Relaxed point defects in Zn6Mg4Al5NaLi4Te20 (I-4)

Each is one defect in a periodic cell, named by the atoms that it adds and removes. Nearby atoms may have rearranged, and its site needn't be the most stable one. Unless it was free, the lattice is the bulk crystal's, which may come from another functional.

Mg in place of one Na atom (Al20Li16Mg17Na3Te80Zn24, charge +1), relaxed in r2SCAN:
160
Lattice="0 14.0708 -12.3739 14.0708 0 -12.3739 -14.0708 0 -12.3739" pbc="T T T"
Te 0.659 12.076 -32.507
Mg 1.4 9.85 -30.964
Mg -4.221 12.665 -30.896
Te -0.889 9.297 -29.461
Te -6.468 11.965 -29.361
Te 3.599 10.502 -29.336
Te -1.998 13.409 -29.35
Zn 4.294 8.422 -27.855
Li -5.627 9.841 -27.853
Na 0.001 7.035 -27.84
Zn -1.388 11.329 -27.826
Li 2.806 12.66 -27.827
Te 6.375 9.033 -26.333
Te -3.468 10.634 -26.346
Te 0.678 11.934 -26.255
Te -9.131 13.51 -26.306
Te 4.93 13.502 -26.32
Te -2.262 6.147 -26.219
Te 2.263 7.924 -26.219
Mg -8.44 11.261 -24.777
Mg 5.631 11.254 -24.785
Al -4.161 12.625 -24.779
Al 9.912 12.65 -24.773
Zn -0.002 0.026 -24.736
Al -1.438 4.159 -24.715
Mg 2.816 5.634 -24.717
Mg -2.816 8.435 -24.716
Al 1.438 9.912 -24.715
Zn 0.002 14.044 -24.737
Te -6.144 11.795 -23.263
Te 7.925 11.802 -23.278
Te 2.137 0.68 -23.243
Te -3.43 3.459 -23.152
Te 0.571 4.928 -23.182
Te 5.041 6.376 -23.174
Te -5.042 7.694 -23.173
Te 9.05 7.687 -23.177
Te -0.57 9.142 -23.182
Te -10.667 10.583 -23.182
Te 3.43 10.612 -23.152
Te -2.136 13.39 -23.243
Te 11.944 13.397 -23.239
Zn -2.733 1.393 -21.662
Li 1.439 2.819 -21.679
Zn 0.001 7.035 -21.681
Li -1.437 11.25 -21.679
Li 12.631 11.262 -21.669
Zn -11.348 12.678 -21.677
Zn 2.733 12.678 -21.662
Zn 5.643 4.312 -21.631
Li -4.226 5.596 -21.637
Li -9.856 8.472 -21.629
Li 4.227 8.474 -21.637
Zn -5.643 9.759 -21.631
Zn 8.428 9.768 -21.645
Te 10.494 10.465 -20.154
Te -0.652 2.014 -20.129
Te 3.548 3.631 -20.126
Te -6.362 4.909 -20.068
Te 7.715 4.899 -20.064
Te -2.092 6.451 -20.138
Te -11.964 7.605 -20.125
Te 2.094 7.62 -20.137
Te -7.716 9.171 -20.065
Te 6.362 9.162 -20.067
Te -3.548 10.439 -20.126
Te 0.653 12.055 -20.129
Te -4.766 0.89 -20.027
Te -9.311 13.178 -20.045
Te 4.767 13.181 -20.027
Al -0.004 0.005 -18.554
Mg -1.429 4.213 -18.593
Al -11.193 5.597 -18.592
Al 2.887 5.652 -18.591
Zn -7.061 7.033 -18.571
Zn 7.062 7.038 -18.571
Al -2.886 8.418 -18.592
Al 11.194 8.473 -18.591
Mg 1.43 9.856 -18.592
Al 0.005 14.064 -18.553
Mg 4.227 1.403 -18.532
Al -5.614 2.877 -18.534
Al 8.481 2.874 -18.529
Al -8.481 11.196 -18.529
Al 5.615 11.194 -18.534
Mg -4.227 12.666 -18.531
Te -13.181 4.773 -17.088
Te -9.17 6.357 -17.052
Te 4.914 6.352 -17.059
Te -4.914 7.718 -17.06
Te 9.171 7.713 -17.052
Te 1.989 0.722 -16.982
Te -7.602 2.106 -16.988
Te 6.474 2.096 -17.002
Te -3.608 3.565 -16.962
Te 10.471 3.567 -16.961
Te 0.851 4.877 -17.017
Te -0.85 9.193 -17.017
Te 3.609 10.507 -16.962
Te -6.475 11.973 -17.002
Te -1.989 13.347 -16.982
Zn -7.034 0 -15.466
Zn 7.036 -0.001 -15.468
Li 11.266 1.409 -15.453
Zn -12.682 2.743 -15.452
Li -8.443 4.23 -15.48
Li 5.614 4.208 -15.499
Zn 9.777 5.648 -15.481
Zn -4.281 5.659 -15.523
Mg 0 7.035 -15.468
Zn 4.281 8.412 -15.523
Li -5.612 9.862 -15.498
Li -2.826 1.423 -15.436
Zn 1.378 2.752 -15.411
Zn -1.377 11.318 -15.411
Li 2.827 12.648 -15.434
Te -10.601 3.435 -13.972
Te 3.472 3.424 -13.971
Te -6.311 5.046 -13.952
Te 7.698 5.035 -13.958
Te 6.311 9.023 -13.952
Te -3.471 10.644 -13.97
Te -4.937 0.561 -13.933
Te 9.141 0.567 -13.946
Te -0.682 2.121 -13.874
Te 13.394 2.136 -13.881
Te -2.157 6.186 -13.917
Te 2.158 7.883 -13.917
Te 0.682 11.949 -13.874
Al -9.909 1.445 -12.405
Al 4.16 1.419 -12.398
Mg -5.631 2.808 -12.403
Mg 8.441 2.813 -12.411
Al -7.029 7.039 -12.38
Al 7.029 7.03 -12.38
Al -1.383 4.148 -12.342
Mg 2.821 5.602 -12.342
Mg -2.822 8.465 -12.34
Al 1.382 9.921 -12.342
Te 2.127 0.673 -10.866
Te -7.926 2.275 -10.889
Te 6.147 2.266 -10.903
Te -3.404 3.487 -10.808
Te 0.585 4.941 -10.795
Te 5.02 6.382 -10.806
Te -0.585 9.128 -10.795
Na -7.035 0 -9.28
Na 7.036 -0.001 -9.278
Zn -2.723 1.392 -9.303
Li 1.44 2.807 -9.295
Zn 5.644 4.302 -9.272
Li -4.215 5.596 -9.253
Zn 0 7.035 -9.252
Te -0.659 1.993 -7.76
Te 3.578 3.605 -7.781
Te -4.76 0.891 -7.671
Te -2.107 6.465 -7.75
Mg -1.4 4.218 -6.215
Mg 4.221 1.405 -6.147
Te 1.999 0.662 -4.6

Li in place of one Zn atom (Al20Li17Mg16Na4Te80Zn23, charge -1), relaxed in r2SCAN:
160
Lattice="0 14.0708 -12.3739 14.0708 0 -12.3739 -14.0708 0 -12.3739" pbc="T T T"
Te 0.687 12.081 -32.541
Mg 1.407 9.868 -30.989
Mg -4.225 12.674 -30.91
Te -0.883 9.308 -29.475
Te -6.47 11.973 -29.369
Te -1.997 13.413 -29.369
Te 3.608 10.486 -29.339
Zn 4.299 8.412 -27.854
Li -5.6 9.857 -27.867
Na 0.003 7.043 -27.849
Zn -1.38 11.343 -27.839
Li 2.817 12.633 -27.825
Zn -7.05 14.067 -27.828
Te 6.374 9.028 -26.334
Te -3.457 10.658 -26.348
Te 0.681 11.938 -26.252
Te -9.133 13.519 -26.299
Te 4.929 13.5 -26.323
Te -2.282 6.211 -26.223
Te 2.266 7.919 -26.212
Al -1.448 4.18 -24.766
Mg 5.606 11.241 -24.791
Mg -8.457 11.26 -24.785
Al -4.162 12.644 -24.782
Mg 2.809 5.613 -24.71
Al 7.035 7.035 -24.743
Mg -2.828 8.465 -24.704
Al 1.427 9.908 -24.714
Al 9.891 12.622 -24.729
Te -6.151 11.805 -23.283
Te 7.861 11.788 -23.272
Te 2.208 0.712 -23.213
Te -3.426 3.469 -23.165
Te 0.552 4.936 -23.194
Te 5.033 6.374 -23.167
Te -5.042 7.696 -23.161
Te 9.037 7.695 -23.165
Te -0.57 9.143 -23.172
Te -10.643 10.601 -23.165
Te -2.131 13.39 -23.243
Te 11.864 13.359 -23.213
Te 3.414 10.612 -23.146
Zn -2.772 1.346 -21.702
Li 1.442 2.81 -21.689
Zn 0.005 7.02 -21.667
Li -1.437 11.255 -21.67
Li 12.631 11.262 -21.69
Zn -11.296 12.724 -21.703
Zn 2.728 12.69 -21.656
Zn 5.664 4.299 -21.643
Li -4.222 5.586 -21.64
Li -9.847 8.484 -21.64
Li 4.214 8.47 -21.627
Zn -5.658 9.771 -21.642
Zn 8.409 9.773 -21.644
Na -7.028 14.068 -21.645
Te -0.685 1.99 -20.167
Te 3.585 3.608 -20.158
Te -3.585 10.462 -20.157
Te 10.488 10.463 -20.159
Te -6.356 4.905 -20.059
Te 7.721 4.907 -20.06
Te -2.106 6.456 -20.145
Te -11.963 7.615 -20.144
Te 2.098 7.601 -20.125
Te -7.714 9.165 -20.059
Te 6.352 9.164 -20.061
Te 0.658 12.072 -20.128
Te -4.793 0.904 -20.017
Te -9.277 13.165 -20.016
Te 4.763 13.187 -20.019
Al 0.001 0 -18.589
Mg -1.407 4.203 -18.615
Al -11.19 5.615 -18.609
Al 2.884 5.596 -18.597
Zn -7.036 7.035 -18.561
Zn 7.036 7.036 -18.56
Al -2.881 8.454 -18.609
Al 11.188 8.475 -18.597
Mg 1.397 9.845 -18.585
Mg 4.226 1.396 -18.536
Al -5.615 2.88 -18.512
Al 8.475 2.883 -18.524
Al -8.455 11.19 -18.513
Al 5.596 11.188 -18.524
Mg -4.202 12.663 -18.506
Al 0.001 14.069 -18.532
Te -13.166 4.793 -17.104
Te 0.885 4.763 -17.101
Te -9.166 6.356 -17.062
Te 4.908 6.352 -17.06
Te -4.905 7.714 -17.063
Te 9.164 7.72 -17.06
Te -0.905 9.276 -17.105
Te 1.999 0.657 -16.994
Te -7.614 2.106 -16.977
Te 6.471 2.098 -16.995
Te -3.607 3.584 -16.965
Te 10.464 3.583 -16.962
Te 3.607 10.488 -16.962
Te -6.456 11.964 -16.977
Te -1.989 13.384 -16.954
Zn 7.052 0.004 -15.455
Li -2.814 1.437 -15.451
Zn 1.381 2.727 -15.465
Li -8.483 4.223 -15.481
Li 5.602 4.214 -15.494
Zn -4.299 5.658 -15.48
Zn 9.774 5.663 -15.478
Na -0.001 7.029 -15.474
Zn 4.299 8.409 -15.478
Li -5.586 9.847 -15.481
Li 11.263 1.44 -15.432
Zn -12.723 2.773 -15.419
Zn -1.347 11.296 -15.418
Li 2.811 12.63 -15.429
Te -10.6 3.427 -13.956
Te 3.459 3.412 -13.976
Te -6.373 5.042 -13.959
Te 7.698 5.033 -13.955
Te 6.375 9.037 -13.955
Te -3.47 10.643 -13.956
Te -4.927 0.57 -13.95
Te 9.136 0.551 -13.927
Te -0.679 2.131 -13.877
Te 13.36 2.208 -13.908
Te 0.712 11.863 -13.908
Te -2.265 6.151 -13.838
Te 2.284 7.86 -13.849
Li -14.069 0.002 -12.374
Zn 0.001 -0.001 -12.373
Al -9.889 1.448 -12.354
Al 4.163 1.426 -12.408
Mg -5.604 2.828 -12.417
Mg 8.458 2.809 -12.412
Al 7.036 7.035 -12.378
Al 1.448 9.89 -12.392
Al -1.426 4.162 -12.34
Mg 2.829 5.605 -12.33
Mg -2.81 8.456 -12.335
Te 2.133 0.68 -10.869
Te -7.858 2.283 -10.897
Te 6.152 2.265 -10.91
Te -3.412 3.458 -10.772
Te 0.571 4.928 -10.798
Te 5.044 6.373 -10.787
Te -0.552 9.134 -10.82
Na 7.029 0.002 -9.272
Zn -2.726 1.381 -9.282
Li 1.438 2.815 -9.295
Zn 5.659 4.299 -9.268
Li -4.212 5.601 -9.252
Zn -0.003 7.051 -9.292
Te -0.656 1.997 -7.752
Te 3.585 3.608 -7.783
Te -2.095 6.47 -7.751
Te -4.762 0.884 -7.646
Mg -1.396 4.225 -6.211
Mg 4.202 1.407 -6.132
Te 1.99 0.685 -4.58

Li in place of one Mg atom (Al20Li17Mg15Na4Te80Zn24, charge -1), relaxed in r2SCAN:
160
Lattice="0 14.0708 -12.3739 14.0708 0 -12.3739 -14.0708 0 -12.3739" pbc="T T T"
Te 0.668 12.066 -32.51
Mg 1.421 9.85 -30.955
Mg -4.22 12.667 -30.912
Te -0.883 9.298 -29.459
Te -6.468 11.969 -29.373
Te -2.001 13.407 -29.357
Te 3.614 10.484 -29.323
Li -5.595 9.856 -27.871
Na 0.006 7.035 -27.835
Zn 4.351 8.423 -27.801
Zn -1.366 11.339 -27.82
Li 2.852 12.638 -27.783
Zn 6.987 14.069 -27.784
Te 6.376 9.066 -26.294
Te -3.456 10.641 -26.345
Te -9.137 13.51 -26.317
Te 4.935 13.488 -26.275
Te -2.263 6.147 -26.218
Te 2.257 7.935 -26.216
Te 0.686 11.934 -26.242
Mg -8.436 11.26 -24.786
Li 5.614 11.256 -24.782
Al -4.151 12.636 -24.782
Zn -0.005 0.002 -24.74
Al -1.436 4.158 -24.709
Mg 2.819 5.659 -24.711
Mg -2.813 8.439 -24.71
Al 1.462 9.922 -24.673
Al 9.892 12.62 -24.748
Zn 0.025 14.067 -24.747
Te -6.145 11.812 -23.277
Te 7.899 11.788 -23.331
Te 2.136 0.683 -23.244
Te -3.432 3.455 -23.152
Te 0.568 4.937 -23.179
Te 5.043 6.382 -23.173
Te -5.038 7.699 -23.167
Te 9.031 7.688 -23.171
Te -0.582 9.137 -23.179
Te -10.638 10.618 -23.153
Te 3.447 10.62 -23.168
Te -2.126 13.392 -23.248
Te 11.95 13.391 -23.244
Zn -2.741 1.371 -21.668
Li 1.436 2.82 -21.677
Zn -0.001 7.046 -21.657
Li 4.214 8.504 -21.653
Zn 8.425 9.819 -21.699
Li -1.436 11.254 -21.675
Li 12.64 11.255 -21.677
Zn -11.329 12.694 -21.659
Zn 2.733 12.651 -21.708
Na 7.031 14.027 -21.706
Zn 5.65 4.318 -21.649
Li -4.219 5.598 -21.63
Li -9.851 8.476 -21.625
Zn -5.658 9.773 -21.636
Te 3.582 3.602 -20.154
Te -3.581 10.471 -20.152
Te 10.496 10.465 -20.161
Te -0.663 1.996 -20.142
Te -6.357 4.906 -20.064
Te 7.718 4.91 -20.068
Te -2.103 6.47 -20.129
Te -11.966 7.6 -20.127
Te 2.109 7.602 -20.135
Te -7.717 9.17 -20.056
Te 6.371 9.18 -20.084
Te 0.659 12.08 -20.142
Te -4.793 0.883 -20.046
Te -9.292 13.185 -20.025
Te 4.762 13.182 -20.043
Al 0.005 0 -18.557
Mg -1.403 4.22 -18.6
Al -11.183 5.597 -18.592
Al 2.877 5.602 -18.599
Zn 7.033 7.056 -18.579
Al -2.881 8.471 -18.592
Al 11.198 8.481 -18.598
Mg 1.405 9.856 -18.61
Al -0.005 14.068 -18.559
Mg 4.227 1.404 -18.512
Al -5.601 2.875 -18.534
Al 8.464 2.884 -18.525
Zn -7.04 7.034 -18.55
Al -8.469 11.195 -18.507
Al 5.603 11.196 -18.547
Mg -4.235 12.671 -18.51
Te -13.182 4.774 -17.092
Te 0.887 4.77 -17.094
Te -9.17 6.357 -17.052
Te 4.907 6.359 -17.064
Te -4.905 7.722 -17.053
Te 9.17 7.718 -17.063
Te -0.883 9.302 -17.094
Te 2.003 0.653 -16.973
Te -7.605 2.103 -16.997
Te 6.476 2.102 -16.987
Te -3.606 3.576 -16.97
Te 10.466 3.581 -16.965
Te 3.609 10.498 -16.974
Te -6.475 11.981 -16.975
Te -2.003 13.415 -16.973
Zn -7.034 0 -15.476
Zn -12.691 2.738 -15.454
Zn 1.388 2.734 -15.453
Li -8.47 4.22 -15.492
Li 5.599 4.22 -15.497
Zn -4.309 5.652 -15.479
Zn 9.769 5.657 -15.48
Na 0.002 7.036 -15.47
Zn 4.304 8.423 -15.488
Li -5.623 9.848 -15.464
Li -2.814 1.436 -15.445
Li 11.242 1.436 -15.432
Zn -1.389 11.335 -15.447
Li 2.819 12.636 -15.447
Te -10.617 3.439 -13.966
Te 3.454 3.45 -13.972
Te -6.371 5.023 -13.954
Te 7.698 5.032 -13.951
Te 6.379 9.037 -13.957
Te -3.453 10.643 -13.967
Te -4.932 0.565 -13.944
Te 9.144 0.555 -13.936
Te -0.679 2.13 -13.877
Te 13.389 2.134 -13.875
Te 0.685 11.944 -13.877
Te -2.262 6.147 -13.848
Te 2.267 7.931 -13.847
Al -9.912 1.445 -12.408
Al 4.166 1.42 -12.445
Mg -5.631 2.818 -12.413
Mg 8.434 2.792 -12.411
Al 7.035 7.034 -12.375
Al -7.04 7.065 -12.41
Al -1.435 4.156 -12.345
Mg 2.812 5.634 -12.341
Mg -2.833 8.44 -12.339
Al 1.434 9.918 -12.34
Te 2.141 0.691 -10.876
Te -7.921 2.267 -10.902
Te 6.142 2.267 -10.907
Te -3.429 3.457 -10.779
Te 0.566 4.931 -10.804
Te 5.034 6.382 -10.794
Te -0.568 9.136 -10.81
Na -7.035 0.004 -9.28
Zn -2.734 1.381 -9.293
Li 1.439 2.809 -9.311
Zn 5.658 4.293 -9.279
Li -4.218 5.607 -9.263
Zn 0.004 7.036 -9.28
Te -0.661 2.003 -7.766
Te 3.578 3.604 -7.787
Te -2.101 6.472 -7.757
Te -4.771 0.892 -7.656
Mg 4.221 1.393 -6.162
Mg -1.404 4.223 -6.223
Te 1.998 0.665 -4.606

Mg in place of one Al atom (Al19Li16Mg17Na4Te80Zn24, charge -1), relaxed in r2SCAN:
160
Lattice="0 14.0708 -12.3739 14.0708 0 -12.3739 -14.0708 0 -12.3739" pbc="T T T"
Te 0.663 12.079 -32.518
Mg 1.392 9.86 -30.967
Mg -4.216 12.657 -30.864
Te -0.891 9.295 -29.465
Te -1.972 13.415 -29.352
Te 3.605 10.491 -29.34
Te -6.359 11.984 -29.295
Na -0.004 7.038 -27.838
Zn 4.301 8.416 -27.847
Li -5.581 9.859 -27.847
Zn -1.373 11.333 -27.83
Li 2.825 12.639 -27.816
Zn -6.961 14.05 -27.843
Te 6.37 9.037 -26.321
Te -3.433 10.64 -26.321
Te 0.687 11.941 -26.256
Te -9.11 13.515 -26.327
Te 4.939 13.504 -26.309
Te -2.267 6.145 -26.217
Te 2.259 7.928 -26.217
Mg -8.436 11.254 -24.809
Mg 5.629 11.256 -24.761
Al -4.143 12.641 -24.772
Al 9.902 12.624 -24.772
Al -1.437 4.158 -24.71
Mg 2.809 5.622 -24.726
Mg -2.803 8.437 -24.7
Al 1.447 9.925 -24.705
Zn 14.059 14.068 -24.734
Te -6.148 11.804 -23.286
Te 7.932 11.777 -23.267
Te 2.134 0.685 -23.248
Te -3.432 3.455 -23.152
Te 0.563 4.94 -23.178
Te 5.034 6.352 -23.197
Te -5.039 7.694 -23.173
Te 9.064 7.665 -23.21
Te -0.557 9.138 -23.173
Te -10.635 10.619 -23.158
Te -2.113 13.387 -23.239
Te 11.927 13.392 -23.235
Te 3.418 10.641 -23.139
Zn -2.747 1.379 -21.654
Li 1.439 2.822 -21.683
Li 4.23 8.459 -21.654
Zn -5.656 9.77 -21.65
Li -1.431 11.251 -21.669
Li 12.622 11.256 -21.665
Zn -11.336 12.691 -21.673
Zn 2.739 12.761 -21.661
Na -7.031 14.065 -21.655
Na 7.034 14.069 -21.668
Zn 5.657 4.296 -21.649
Li -4.22 5.599 -21.632
Zn 0.014 7.045 -21.639
Li -9.856 8.477 -21.632
Zn 8.405 9.698 -21.64
Te 3.578 3.612 -20.162
Te -3.586 10.462 -20.158
Te 10.486 10.459 -20.161
Te -0.656 1.999 -20.146
Te -6.351 4.898 -20.064
Te 7.725 4.87 -20.068
Te -2.106 6.471 -20.132
Te -11.98 7.622 -20.13
Te 2.104 7.616 -20.125
Te 6.375 9.068 -20.138
Te -7.716 9.165 -20.063
Te 0.655 12.076 -20.146
Te 4.731 13.296 -20.1
Te -4.769 0.876 -20.028
Te -9.299 13.184 -20.031
Al 0.015 0.007 -18.557
Mg -1.402 4.221 -18.604
Al -11.199 5.619 -18.599
Al 2.89 5.615 -18.598
Zn -7.039 7.023 -18.564
Zn 7.027 7.035 -18.615
Al -2.892 8.468 -18.592
Al 11.177 8.477 -18.593
Mg 1.404 9.866 -18.563
Al 0.013 14.064 -18.558
Mg 4.23 1.417 -18.533
Al -5.607 2.862 -18.526
Al 8.48 2.86 -18.533
Al -8.471 11.192 -18.528
Mg 5.597 11.199 -18.525
Mg -4.208 12.661 -18.517
Te -13.182 4.78 -17.087
Te 0.889 4.776 -17.104
Te -9.171 6.358 -17.057
Te 4.902 6.365 -17.063
Te -4.917 7.707 -17.057
Te 9.157 7.711 -17.066
Te -0.914 9.299 -17.092
Te 2.019 0.672 -16.983
Te -7.596 2.092 -16.99
Te 6.476 2.101 -16.991
Te -3.602 3.574 -16.976
Te 10.469 3.573 -16.965
Te -6.469 11.969 -16.992
Te -1.995 13.417 -16.974
Te 3.489 10.493 -16.891
Zn 7.037 0.003 -15.461
Zn -12.689 2.726 -15.462
Zn 1.387 2.75 -15.464
Li -8.475 4.202 -15.509
Li 5.601 4.235 -15.509
Zn -4.304 5.641 -15.486
Zn 9.767 5.664 -15.494
Na 0.011 7.044 -15.48
Zn 4.231 8.439 -15.496
Li -5.604 9.849 -15.49
Zn -1.383 11.341 -15.453
Li -2.816 1.436 -15.449
Li 11.256 1.437 -15.436
Li 2.808 12.633 -15.416
Te -10.616 3.422 -13.976
Te 3.463 3.444 -13.979
Te -6.381 5.019 -13.97
Te 7.698 5.044 -13.963
Te 6.348 9.025 -13.975
Te -3.46 10.641 -13.973
Te -4.902 0.597 -13.896
Te 9.141 0.563 -13.937
Te -0.683 2.144 -13.897
Te 13.393 2.133 -13.869
Te -2.254 6.138 -13.865
Te 0.664 11.941 -13.854
Te 2.244 7.894 -13.8
Zn -0.006 0.013 -12.397
Al -9.904 1.424 -12.417
Al 4.153 1.447 -12.416
Mg -5.626 2.826 -12.388
Mg 8.438 2.824 -12.42
Al -7.029 7.021 -12.387
Al 7.026 7.049 -12.387
Mg -2.802 8.431 -12.36
Al -1.434 4.158 -12.344
Mg 2.812 5.62 -12.315
Al 1.429 9.908 -12.331
Te 2.106 0.708 -10.911
Te -7.923 2.255 -10.899
Te 6.148 2.278 -10.918
Te -3.416 3.461 -10.767
Te 0.556 4.931 -10.793
Te 5.04 6.38 -10.79
Te -0.579 9.145 -10.797
Zn -2.718 1.379 -9.292
Li 1.438 2.82 -9.302
Zn 5.658 4.305 -9.271
Li -4.215 5.595 -9.251
Zn -0.014 7.041 -9.277
Te -0.655 2.003 -7.757
Te 3.573 3.641 -7.789
Te -4.758 0.869 -7.661
Te -2.104 6.469 -7.746
Mg 4.222 1.415 -6.185
Mg -1.401 4.222 -6.219
Te 2.007 0.666 -4.606

Zn in place of one Al atom (Al19Li16Mg16Na4Te80Zn25, charge -1), relaxed in r2SCAN:
160
Lattice="0 14.0708 -12.3739 14.0708 0 -12.3739 -14.0708 0 -12.3739" pbc="T T T"
Te 0.661 12.072 -32.518
Mg 1.395 9.85 -30.971
Mg -4.258 12.651 -30.867
Te -0.889 9.295 -29.464
Te -6.448 11.956 -29.353
Te -1.997 13.408 -29.361
Te 3.604 10.489 -29.341
Li -5.597 9.873 -27.871
Zn -6.991 14.026 -27.878
Na 0 7.036 -27.841
Zn 4.302 8.414 -27.849
Zn -1.379 11.337 -27.832
Li 2.82 12.636 -27.816
Te 6.372 9.038 -26.324
Te -3.447 10.641 -26.336
Te 0.681 11.942 -26.252
Te -9.12 13.513 -26.328
Te 4.934 13.504 -26.311
Te -2.266 6.147 -26.221
Te 2.261 7.926 -26.218
Mg -8.436 11.255 -24.808
Mg 5.63 11.256 -24.763
Al -4.15 12.641 -24.781
Al 9.902 12.626 -24.775
Al -1.437 4.159 -24.713
Mg 2.814 5.627 -24.718
Mg -2.808 8.441 -24.708
Al 1.445 9.924 -24.706
Zn 14.063 14.065 -24.743
Te -6.149 11.809 -23.283
Te 7.931 11.785 -23.268
Te 2.132 0.681 -23.248
Te -3.431 3.454 -23.152
Te 0.563 4.939 -23.178
Te 5.032 6.367 -23.177
Te -5.039 7.697 -23.171
Te 9.044 7.687 -23.18
Te -0.561 9.139 -23.175
Te -10.636 10.616 -23.157
Te -2.122 13.389 -23.242
Te 11.931 13.391 -23.241
Te 3.423 10.63 -23.142
Zn -2.747 1.376 -21.657
Li 1.437 2.819 -21.683
Li -1.426 11.256 -21.669
Li 12.621 11.253 -21.669
Zn -11.338 12.688 -21.672
Na 7.024 14.062 -21.663
Zn 5.655 4.301 -21.642
Li -4.219 5.6 -21.632
Zn 0.012 7.044 -21.64
Li -9.853 8.474 -21.632
Li 4.233 8.475 -21.627
Zn 8.38 9.728 -21.606
Zn -5.654 9.774 -21.648
Zn 2.784 12.733 -21.627
Te 3.575 3.609 -20.158
Te -3.582 10.467 -20.156
Te 10.485 10.464 -20.157
Te -0.659 1.998 -20.145
Te -6.352 4.9 -20.064
Te 7.713 4.897 -20.061
Te -2.105 6.472 -20.13
Te -11.971 7.606 -20.131
Te 2.102 7.612 -20.122
Te -7.714 9.167 -20.063
Te 6.34 9.157 -20.078
Te 0.666 12.074 -20.144
Te -4.775 0.878 -20.031
Te -9.301 13.185 -20.031
Te 4.783 13.206 -20.043
Al 0 0 -18.559
Mg -1.404 4.22 -18.6
Al -11.193 5.601 -18.599
Al 2.887 5.613 -18.594
Zn -7.035 7.027 -18.564
Zn 7.013 7.081 -18.611
Al -2.879 8.473 -18.591
Al 11.179 8.479 -18.594
Mg 1.437 9.872 -18.562
Al 0.014 14.062 -18.559
Mg 4.221 1.412 -18.529
Al -5.609 2.864 -18.527
Al 8.47 2.878 -18.534
Al -8.472 11.193 -18.527
Zn 5.599 11.19 -18.518
Mg -4.213 12.668 -18.52
Te -13.181 4.775 -17.089
Te 0.886 4.773 -17.098
Te -9.168 6.355 -17.059
Te 4.902 6.367 -17.062
Te -4.908 7.714 -17.059
Te 9.157 7.718 -17.066
Te -0.893 9.301 -17.095
Te 2.004 0.664 -16.983
Te -7.601 2.093 -16.994
Te 6.469 2.104 -16.993
Te -3.605 3.576 -16.972
Te 10.464 3.578 -16.967
Te 3.579 10.514 -16.951
Te -6.47 11.972 -16.993
Te -1.996 13.414 -16.976
Zn 7.032 0.006 -15.463
Zn -12.686 2.724 -15.462
Zn 1.38 2.742 -15.459
Li -8.471 4.204 -15.504
Li 5.596 4.234 -15.505
Zn -4.303 5.647 -15.483
Zn 9.766 5.668 -15.494
Na 0.006 7.04 -15.472
Zn 4.251 8.462 -15.517
Li -5.601 9.852 -15.491
Zn -1.381 11.336 -15.456
Li -2.819 1.432 -15.446
Li 11.253 1.439 -15.44
Li 2.823 12.616 -15.44
Te -10.615 3.426 -13.974
Te 3.457 3.437 -13.975
Te -6.379 5.03 -13.961
Te 7.697 5.042 -13.962
Te 6.357 9.029 -13.975
Te -3.457 10.639 -13.971
Te -4.925 0.576 -13.926
Te 9.138 0.564 -13.94
Te -0.683 2.135 -13.883
Te 13.392 2.132 -13.873
Te -2.26 6.144 -13.853
Te 0.674 11.94 -13.868
Te 2.257 7.913 -13.824
Zn 0.008 0.008 -12.375
Al -9.906 1.424 -12.417
Al 4.152 1.442 -12.409
Mg -5.631 2.814 -12.406
Mg 8.436 2.822 -12.417
Al -7.032 7.031 -12.374
Al 7.027 7.049 -12.387
Al -1.437 4.157 -12.341
Mg 2.811 5.631 -12.33
Mg -2.815 8.434 -12.341
Al 1.431 9.909 -12.337
Te 2.127 0.688 -10.881
Te -7.925 2.263 -10.902
Te 6.148 2.273 -10.912
Te -3.428 3.457 -10.774
Te 0.56 4.931 -10.799
Te 5.038 6.376 -10.794
Te -0.573 9.142 -10.799
Na -7.035 -0.001 -9.282
Zn -2.727 1.38 -9.291
Li 1.439 2.816 -9.302
Zn 5.654 4.302 -9.268
Li -4.222 5.597 -9.252
Zn -0.009 7.037 -9.277
Te -0.659 1.999 -7.76
Te 3.58 3.613 -7.781
Te -4.768 0.881 -7.658
Te -2.105 6.47 -7.748
Mg 4.234 1.37 -6.187
Mg -1.403 4.221 -6.222
Te 2.008 0.659 -4.605
